Relaxed surfaces of MnO2 (I4/m)

Miller indices refer to the conventional cell with roughly a = 9.7 Å, c = 2.9 Å. A slab's termination, or an adsorbate's site, needn't be the most stable one. Unless it was free, the lattice is the bulk crystal's, which may come from another functional.

A (100) slab (12 Mn and 24 O atoms, net moment 0.5 μB), relaxed in r2SCAN+U:
36
Lattice="2.8626 0 0 0 9.7169 0 0 0 28.0286" pbc="T T F"
O 0 1.714 7.07
O 1.431 9.375 8.071
Mn 1.431 1.609 8.187
O 1.431 6.958 8.275
Mn 0 8.219 8.342
O 1.431 3.448 8.691
O 0 1.57 9.535
Mn 0 3.374 9.935
O 0 5.335 10.017
Mn 1.431 6.507 10.153
O 0 7.814 10.153
O 1.431 3.292 11.17
O 1.431 6.434 12.013
Mn 1.431 3.221 13.042
O 0 1.976 13.095
O 0 4.446 13.168
Mn 0 6.314 13.233
O 0 8.205 13.553
O 1.431 6.37 14.476
Mn 1.431 8.262 14.796
O 1.431 0.412 14.861
O 1.431 2.882 14.933
Mn 0 1.638 14.987
O 0 8.141 16.016
O 0 1.566 16.859
O 1.431 6.762 17.875
Mn 0 8.069 17.875
O 1.431 9.241 18.011
Mn 1.431 1.485 18.093
O 1.431 3.288 18.494
O 0 1.411 19.337
Mn 1.431 6.357 19.687
Mn 0 3.249 19.841
O 0 7.618 19.753
O 0 5.2 19.958
O 1.431 3.145 20.959

A (110) slab (8 Mn and 16 O atoms), relaxed in r2SCAN+U:
24
Lattice="2.8626 0 0 1.4313 6.8709 0 0 0 27.3629" pbc="T T F"
O 2.863 4.348 7.183
Mn 1.431 3.694 8.09
O 2.863 2.602 8.774
O 1.431 0.363 9.275
O 1.431 4.897 9.45
Mn 2.863 1.314 10.097
Mn 2.863 5.698 10.393
O 1.431 2.106 11.029
O 1.431 6.599 11.229
O 2.863 4.32 11.68
Mn 1.431 3.359 12.435
O 2.863 2.476 13.323
O 1.431 4.395 14.04
Mn 2.863 3.512 14.928
O 1.431 2.551 15.683
O 2.863 0.272 16.134
O 2.863 4.764 16.334
Mn 1.431 1.173 16.97
Mn 1.431 5.557 17.266
O 2.863 1.974 17.913
O 2.863 6.508 18.088
O 1.431 4.269 18.588
Mn 2.863 3.176 19.273
O 1.431 2.523 20.18

A (130) slab (16 Mn and 32 O atoms, net moment 1.2 μB), relaxed in r2SCAN+U with the first 22 atoms held:
48
Lattice="2.8626 0 0 1.4313 15.3638 0 0 0 28.1232" pbc="T T F"
Mn 2.863 6.519 11.401
Mn 2.863 11.836 11.482
O 1.431 10.648 11.765
O 2.863 4.716 11.947
Mn 1.431 3.528 12.23
Mn 1.431 8.844 12.311
O 1.431 6.954 12.576
O 2.863 2.353 12.664
O 2.863 12.382 13.286
O 2.863 9.127 13.499
O 1.431 3.793 14.121
O 1.431 14.556 14.209
Mn 1.431 12.665 14.473
Mn 2.863 2.618 14.555
O 1.431 1.43 14.838
O 1.431 10.861 15.019
Mn 2.863 9.673 15.302
Mn 2.863 14.99 15.384
O 2.863 13.099 15.649
O 1.431 8.498 15.737
O 2.863 3.164 16.358
O 1.431 15.273 16.572
O 2.863 0.161 6.955
Mn 1.431 0.318 8.044
O 1.431 2.276 8.081
O 2.863 13.823 8.489
Mn 1.431 12.816 9.163
Mn 2.863 2.469 9.3
O 2.863 0.678 9.397
O 2.863 11.615 9.57
O 1.431 6.233 10.271
O 1.431 2.996 10.395
O 2.863 8.433 11.142
O 1.431 13.038 11.091
O 2.863 9.885 17.235
O 1.431 5.345 17.371
Mn 1.431 3.478 17.552
Mn 1.431 8.668 17.605
O 1.431 1.629 18.083
O 2.863 7.639 18.208
Mn 2.863 0.474 18.389
Mn 2.863 5.721 18.65
O 2.863 3.829 18.754
O 2.863 14.607 18.805
O 1.431 5.965 19.754
O 2.863 0.704 20.25
Mn 2.863 14.805 20.639
O 1.431 13.849 21.219

A (310) slab (16 Mn and 32 O atoms, net moment 1 μB), relaxed in r2SCAN+U with the first 22 atoms held:
48
Lattice="2.8626 0 0 1.4313 15.3638 0 0 0 28.2311" pbc="T T F"
O 1.431 2.427 11.398
Mn 2.863 8.561 11.702
O 2.863 0.171 11.873
Mn 2.863 3.548 11.884
O 1.431 4.748 12.242
O 2.863 10.233 12.625
O 1.431 8.204 12.903
O 2.863 13.688 13.286
Mn 1.431 14.889 13.643
O 2.863 2.902 13.655
Mn 1.431 9.875 13.825
O 1.431 0.645 14.13
O 1.431 11.646 14.471
Mn 1.431 2.416 14.775
O 2.863 9.389 14.946
Mn 2.863 12.766 14.957
O 1.431 13.966 15.315
O 1.431 4.087 15.698
O 2.863 2.058 15.976
O 1.431 7.543 16.358
Mn 2.863 8.743 16.716
O 2.863 12.12 16.728
O 1.431 10.702 7.158
O 2.863 15.297 7.487
Mn 2.863 11.843 7.651
O 1.431 13.041 7.781
O 2.863 8.621 8.359
Mn 1.431 14.825 8.516
Mn 1.431 9.644 8.802
O 2.863 10.968 9.212
O 2.863 1.059 9.557
O 2.863 14.38 9.775
O 2.863 4.519 10.182
Mn 1.431 5.68 10.628
O 1.431 9.062 10.606
Mn 1.431 0.616 10.724
O 2.863 6.848 10.898
Mn 2.863 3.651 16.967
O 1.431 9.852 17.205
O 2.863 5.409 17.819
Mn 1.431 11.662 17.842
O 1.431 3.18 18.001
Mn 1.431 6.584 17.976
O 2.863 7.788 18.399
O 1.431 13.289 18.754
O 2.863 11.262 19.069
Mn 2.863 12.859 20.009
O 1.431 12.758 21.117
